Relaxed structures: Nb2Al3

In Nb2Al3, every Nb atom was replaced by Ti, Mo or Ta. Each began in the structure of Nb2Al3, and the atoms and the lattice relaxed within its symmetry.

Nb2Al3 (Fdd2), relaxed in r2SCAN:
{"group": "Fdd2", "cell": {"a": 9.196, "b": 13.243, "c": 5.34}, "sites": [["Al", "8a", 0, 0, 0.117], ["Al", "16b", 0.0651, 0.1126, 0.5119], ["Nb", "16b", 0.064, 0.1958, 0.998]]}

Nb2Al3 (Fdd2), relaxed in PBEsol:
{"group": "Fdd2", "cell": {"a": 9.168, "b": 13.173, "c": 5.323}, "sites": [["Al", "8a", 0, 0, 0.1133], ["Al", "16b", 0.0643, 0.1121, 0.5133], ["Nb", "16b", 0.0627, 0.1958, 0.9985]]}

Ti2Al3 (Fdd2), relaxed in PBEsol:
{"group": "Fdd2", "cell": {"a": 9.201, "b": 13.093, "c": 5.256}, "sites": [["Al", "8a", 0, 0, 0.8992], ["Al", "16b", 0.0616, 0.3909, 0.9827], ["Ti", "16b", 0.055, 0.3026, 0.4992]]}

Mo2Al3 (Fdd2), relaxed in PBEsol:
{"group": "Fdd2", "cell": {"a": 8.978, "b": 12.646, "c": 5.225}, "sites": [["Al", "8a", 0, 0, 0.0962], ["Al", "16b", 0.0622, 0.1099, 0.5186], ["Mo", "16b", 0.0595, 0.1937, 0.0018]]}

Mo2Al3 (Fdd2), held on the lattice of Nb2Al3, relaxed in r2SCAN:
{"group": "Fdd2", "cell": {"a": 9.196, "b": 13.244, "c": 5.34}, "sites": [["Al", "8a", 0, 0, 0.0957], ["Al", "16b", 0.0625, 0.1112, 0.5182], ["Mo", "16b", 0.0595, 0.1921, 0.0024]]}

Mo2Al3 (Fdd2), held on the lattice of Nb2Al3, relaxed in PBEsol:
{"group": "Fdd2", "cell": {"a": 9.168, "b": 13.173, "c": 5.323}, "sites": [["Al", "8a", 0, 0, 0.0917], ["Al", "16b", 0.0605, 0.1107, 0.5199], ["Mo", "16b", 0.0555, 0.1926, 0.0026]]}
